Relaxed crystal structures

LaTa2Ge2 (I4/mmm), relaxed in r2SCAN:
{"group": "I4/mmm", "cell": {"a": 4.116, "c": 12.225}, "sites": [["La", "2a", 0, 0, 0], ["Ta", "4d", 0, 0.5, 0.25], ["Ge", "4e", 0, 0, 0.3919]]}

TaAlGe (Fdd2), relaxed in r2SCAN:
{"group": "Fdd2", "cell": {"a": 5.055, "b": 8.927, "c": 8.53}, "sites": [["Ta", "8a", 0, 0, 0], ["Al", "8a", 0, 0, 0.3386], ["Ge", "8a", 0, 0, 0.6671]]}

TaAlGe (P3212), relaxed in r2SCAN:
{"group": "P3_212", "cell": {"a": 4.955, "c": 6.821}, "sites": [["Ta", "3a", 0.5157, 0.4843, "2/3"], ["Al", "3a", 0.1731, 0.8269, "2/3"], ["Ge", "3a", 0.8437, 0.1563, "2/3"]]}
